Relaxed structures: R-3m Th3N4(01-15) on P63mc CdSe(10-10)

3 cells of Th3N4(01-15) on 4 of CdSe(10-10), with [1-321] along [2-42-3]; the film is strained by +2.9% and −4.4% in the plane and +2.0% along its normal. The learned potential PET-MAD placed the film on the substrate, for up to three pairs of terminations. DFT then relaxed up to 6 Å on each side of the interface, with the rest of the substrate held and the rest of the film rigid, and the same atoms of each slab alone.

The interface (48 Cd, 84 N, 48 Se and 63 Th atoms), relaxed in r2SCAN+rVV10:
243
Lattice="8.6569 7.0487 0 -8.6569 7.0487 0 0 0 56" pbc="T T F"
Se -2.165 4.154 7.329
Se 2.163 4.154 7.329
Se -2.165 11.203 7.329
Se 2.163 11.203 7.329
Cd -6.49 6.536 8.166
Cd -2.161 6.535 8.166
Cd 2.167 6.535 8.166
Cd 6.496 6.535 8.166
Cd -4.328 3.524 8.677
Cd 0 3.524 8.677
Cd 4.329 3.524 8.677
Cd 0 10.572 8.677
Se 0.001 0.805 8.797
Se -4.327 7.853 8.797
Se 0.001 7.853 8.797
Se 4.329 7.853 8.797
Se -4.329 4.354 11.231
Se -0.001 4.354 11.231
Se 4.328 4.354 11.231
Se -0.001 11.402 11.231
Cd -4.328 7.003 11.317
Cd 0.001 7.003 11.317
Cd 4.329 7.003 11.317
Cd 0.001 14.052 11.317
Cd -2.164 3.523 12.509
Cd 2.164 3.523 12.509
Se -6.493 7.919 12.509
Se -2.164 7.919 12.509
Se 2.164 7.919 12.509
Se 6.493 7.919 12.509
Cd -2.164 10.571 12.509
Cd 2.164 10.571 12.509
Se -2.164 4.394 15.008
Se 2.164 4.394 15.008
Cd -6.493 7.047 15.008
Cd -2.164 7.047 15.008
Cd 2.164 7.047 15.008
Cd 6.493 7.047 15.008
Se -2.164 11.443 15.008
Se 2.164 11.443 15.008
Se 0 0.87 16.258
Cd 0 3.523 16.258
Se -4.329 7.919 16.258
Se 0 7.919 16.258
Se 4.329 7.919 16.258
Cd -4.329 10.571 16.258
Cd 0 10.571 16.258
Cd 4.329 10.571 16.258
Se -4.329 4.394 18.757
Se 0 4.394 18.757
Se 4.328 4.394 18.757
Cd -4.329 7.047 18.757
Cd 0 7.047 18.757
Cd 4.329 7.047 18.757
Se 0 11.443 18.757
Cd 0 14.096 18.757
Cd -2.164 3.523 20.006
Cd 2.164 3.523 20.006
Se -6.493 7.919 20.006
Se -2.164 7.919 20.006
Se 2.164 7.919 20.006
Se 6.493 7.919 20.006
Cd -2.164 10.571 20.006
Cd 2.164 10.571 20.006
Se -2.164 4.394 22.505
Se 2.164 4.394 22.505
Cd -6.493 7.047 22.505
Cd -2.164 7.047 22.505
Cd 2.164 7.047 22.505
Cd 6.493 7.047 22.505
Se -2.164 11.443 22.505
Se 2.164 11.443 22.505
Se -0.027 0.868 23.655
Cd -0.004 3.489 23.651
Se 0.005 7.959 23.687
Cd 4.308 3.564 23.824
Se -4.288 7.941 23.758
Se 4.324 7.86 23.791
Cd 4.322 10.516 23.757
Cd 0.013 10.602 23.772
Se 0.272 4.439 26.054
Cd 8.309 6.919 26.07
Cd 0.164 7.116 26.149
Cd -4.066 6.847 26.209
Se -4.32 4.218 26.327
Se 4.107 4.376 26.433
Cd 4.254 7.177 26.356
Se -0.088 11.336 26.355
Se -6.549 7.228 26.862
Cd -2.342 10.234 26.941
Cd 1.996 2.768 27.24
Cd -1.928 3.626 27.178
Se -1.992 7.759 27.572
Se 6.475 7.949 27.557
Se 2.118 8.055 27.583
Cd 2.123 10.923 27.881
N -1.461 4.375 29.217
N 1.554 2.349 29.328
N -4.349 6.76 29.542
Th -3.671 4.682 30.044
Th -6.455 7.171 30.008
Th -0.638 2.398 30.057
N 2.163 11.229 30.093
Th -0.157 6.062 30.263
Th 5.424 6.565 30.501
Th -0.45 11.191 30.526
Th 2.823 3.826 30.619
N 7.804 6.431 30.566
Th -3.01 8.352 30.556
Th 2.487 8.755 30.551
N 4.845 8.863 30.579
N -2.901 11.028 30.786
N 2.925 6.326 30.899
N -0.059 8.7 30.859
N 0.625 4.174 31.244
N -2.11 6.336 31.24
N -5.112 8.827 31.298
N -1.056 2.032 32.243
N -6.837 6.683 32.244
N -3.991 4.369 32.262
N 5.347 6.487 32.898
Th 8.263 6.95 32.943
N 2.368 8.84 32.939
N -0.463 11.182 32.858
Th 5.384 9.303 32.952
Th 2.497 11.671 32.99
Th 2.764 6.407 33.331
Th -0.131 8.691 33.278
Th -3.01 11.093 33.283
Th 0.232 3.619 33.511
Th -2.648 5.923 33.507
Th -5.538 8.279 33.525
N 3.129 3.995 33.567
N -2.683 8.651 33.593
N 0.268 6.33 33.753
N 0.99 1.578 34.278
N -1.906 3.903 34.274
N -4.795 6.219 34.273
N 7.779 6.548 35.189
N 4.893 8.897 35.189
N 2.007 11.247 35.189
N 2.665 6.383 35.826
N -0.221 8.732 35.826
N -3.107 11.082 35.826
Th 5.599 6.787 35.907
Th 2.714 9.137 35.907
Th -0.172 11.486 35.907
Th 3.03 3.918 36.192
Th 0.144 6.268 36.192
Th -2.741 8.617 36.192
Th 0.457 1.062 36.467
Th -2.429 3.412 36.467
Th -5.314 5.762 36.467
N 0.519 3.805 36.562
N -2.367 6.155 36.562
N -5.252 8.505 36.562
N 6.938 8.354 37.185
N 4.053 10.703 37.185
N 1.167 13.053 37.185
N 5.15 6.371 38.103
N 2.265 8.72 38.103
N -0.621 11.07 38.103
N 2.922 3.857 38.74
N 0.036 6.206 38.74
N -2.849 8.556 38.74
Th 2.971 6.61 38.821
Th 0.086 8.96 38.821
Th -2.8 11.309 38.821
Th 0.402 3.742 39.106
Th -2.484 6.091 39.106
Th -5.37 8.441 39.106
Th 6.486 7.935 39.381
Th 3.6 10.284 39.381
Th 0.714 12.634 39.381
N 0.776 1.279 39.477
N -2.109 3.629 39.477
N -4.995 5.978 39.477
N 4.31 8.177 40.1
N 1.424 10.527 40.1
N -1.461 12.876 40.1
N 2.522 6.194 41.018
N -0.364 8.544 41.018
N -3.249 10.893 41.018
N 0.294 3.68 41.654
Th 3.228 4.084 41.735
N -2.592 6.029 41.654
Th 0.343 6.434 41.735
N -5.478 8.379 41.654
Th -2.543 8.783 41.735
Th 0.659 1.216 42.021
Th -2.227 3.565 42.021
Th -5.112 5.915 42.021
Th 3.857 7.758 42.295
Th 0.972 10.107 42.295
Th -1.914 12.457 42.295
N 6.805 8.151 42.391
N 3.919 10.501 42.391
N 1.033 12.851 42.391
N 4.567 5.651 43.014
N 1.682 8 43.014
N -1.204 10.35 43.014
N 2.757 3.631 43.914
N -0.128 5.981 43.914
N -3.014 8.33 43.914
N 0.568 1.216 44.561
N -2.318 3.565 44.561
Th 0.608 3.932 44.614
N -5.203 5.915 44.561
Th -2.278 6.282 44.614
Th -5.163 8.631 44.614
Th 6.737 8.196 44.873
Th 3.852 10.546 44.873
Th 0.966 12.895 44.873
Th 4.1 5.242 45.261
Th 1.214 7.591 45.261
N 4.211 8.058 45.294
Th -1.671 9.941 45.261
N 1.325 10.408 45.294
N -1.56 12.757 45.294
N 1.895 5.476 45.927
N -0.99 7.826 45.927
N -3.876 10.175 45.927
N 0.099 3.519 46.823
N -2.786 5.869 46.823
N -5.672 8.218 46.823
N 6.796 8.252 47.279
N 3.911 10.602 47.279
N 1.025 12.951 47.279
Th 0.867 1.506 47.543
Th -2.018 3.855 47.543
Th -4.904 6.205 47.543
N 4.693 5.794 47.596
N 1.807 8.143 47.596
Th 4.128 8.059 47.554
Th 1.242 10.408 47.554
N -1.078 10.493 47.596
Th -1.643 12.758 47.554
Th 1.372 5.079 48.109
Th -1.514 7.429 48.109
Th -4.399 9.778 48.109
N 2.103 3.032 48.732
N -0.782 5.381 48.732
N -3.668 7.731 48.732

The strained slab of R-3m Th3N4(01-15) alone (84 N and 63 Th atoms), relaxed in r2SCAN+rVV10:
147
Lattice="8.6569 7.0487 0 -8.6569 7.0487 0 0 0 33.6" pbc="T T F"
N 1.673 2.131 7.098
N -1.212 4.481 7.099
N -4.098 6.83 7.098
Th -0.488 2.416 7.753
Th -3.374 4.765 7.753
Th -6.259 7.115 7.753
N 7.781 6.522 8.204
N 4.895 8.871 8.204
N 2.009 11.221 8.204
Th 2.928 3.684 8.262
Th 0.042 6.033 8.263
Th 5.412 6.559 8.262
Th -2.844 8.383 8.261
Th 2.526 8.909 8.262
Th -0.36 11.258 8.262
N 2.816 6.377 8.534
N -0.07 8.726 8.533
N -2.955 11.075 8.534
N 0.83 4.035 9.026
N -2.056 6.385 9.026
N -4.941 8.735 9.026
N -1.022 2.063 9.955
N -3.908 4.413 9.955
N -6.794 6.763 9.955
N 5.337 6.53 10.578
Th 8.315 7 10.641
N 2.45 8.879 10.579
Th 5.43 9.35 10.641
N -0.434 11.229 10.579
Th 2.543 11.7 10.641
Th 2.795 6.403 10.995
Th -0.09 8.753 10.996
Th -2.976 11.102 10.995
Th 0.281 3.608 11.251
N 3.217 3.999 11.328
Th -2.605 5.958 11.251
N 0.331 6.349 11.328
Th -5.49 8.308 11.251
N -2.556 8.698 11.329
N 1.03 1.578 11.989
N -1.855 3.928 11.989
N -4.741 6.277 11.989
N 7.829 6.575 12.889
N 4.943 8.925 12.889
N 2.058 11.274 12.889
N 2.715 6.41 13.526
N -0.171 8.76 13.526
N -3.056 11.11 13.526
Th 5.65 6.815 13.607
Th 2.764 9.164 13.607
Th -0.121 11.514 13.607
Th 3.08 3.946 13.892
Th 0.195 6.296 13.892
Th -2.691 8.645 13.892
Th 0.507 1.09 14.167
Th -2.378 3.44 14.167
Th -5.264 5.789 14.167
N 0.569 3.833 14.262
N -2.316 6.183 14.262
N -5.202 8.532 14.262
N 6.989 8.381 14.885
N 4.103 10.731 14.885
N 1.218 13.08 14.885
N 5.201 6.399 15.803
N 2.315 8.748 15.803
N -0.571 11.098 15.803
N 2.972 3.884 16.44
N 0.087 6.234 16.44
N -2.799 8.583 16.44
Th 3.021 6.638 16.521
Th 0.136 8.988 16.521
Th -2.75 11.337 16.521
Th 0.452 3.769 16.806
Th -2.434 6.119 16.806
Th -5.319 8.469 16.806
Th 6.536 7.962 17.081
Th 3.65 10.312 17.081
Th 0.765 12.661 17.081
N 0.827 1.307 17.176
N -2.059 3.657 17.176
N -4.945 6.006 17.176
N 4.361 8.205 17.799
N 1.475 10.554 17.799
N -1.411 12.904 17.799
N 2.572 6.222 18.717
N -0.313 8.572 18.717
N -3.199 10.921 18.717
N 0.344 3.708 19.354
Th 3.279 4.112 19.435
N -2.542 6.057 19.354
Th 0.393 6.462 19.435
N -5.427 8.407 19.354
Th -2.492 8.811 19.435
Th 0.709 1.243 19.72
Th -2.176 3.593 19.72
Th -5.062 5.942 19.72
Th 3.908 7.786 19.995
Th 1.022 10.135 19.995
Th -1.864 12.485 19.995
N 6.855 8.179 20.091
N 3.97 10.529 20.091
N 1.084 12.878 20.091
N 4.618 5.678 20.714
N 1.732 8.028 20.714
N -1.153 10.378 20.714
N 2.808 3.659 21.614
N -0.078 6.008 21.614
N -2.963 8.358 21.614
N 0.618 1.243 22.261
N -2.267 3.593 22.261
Th 0.658 3.96 22.313
N -5.153 5.942 22.261
Th -2.227 6.309 22.313
Th -5.113 8.659 22.313
Th 6.788 8.224 22.572
Th 3.902 10.573 22.572
Th 1.016 12.923 22.572
Th 4.15 5.27 22.961
Th 1.265 7.619 22.961
N 4.261 8.086 22.994
Th -1.621 9.969 22.961
N 1.376 10.436 22.994
N -1.51 12.785 22.994
N 1.946 5.504 23.627
N -0.94 7.853 23.627
N -3.825 10.203 23.627
N 0.15 3.547 24.523
N -2.736 5.896 24.523
N -5.622 8.246 24.523
N 6.847 8.28 24.979
N 3.961 10.629 24.979
N 1.075 12.979 24.979
Th 0.917 1.533 25.243
Th -1.968 3.883 25.243
Th -4.854 6.232 25.243
N 4.743 5.821 25.295
Th 4.178 8.086 25.254
N 1.858 8.171 25.295
Th 1.293 10.436 25.254
N -1.028 10.52 25.295
Th -1.593 12.785 25.254
Th 1.422 5.107 25.808
Th -1.464 7.456 25.808
Th -4.349 9.806 25.808
N 2.154 3.06 26.432
N -0.732 5.409 26.432
N -3.617 7.759 26.432
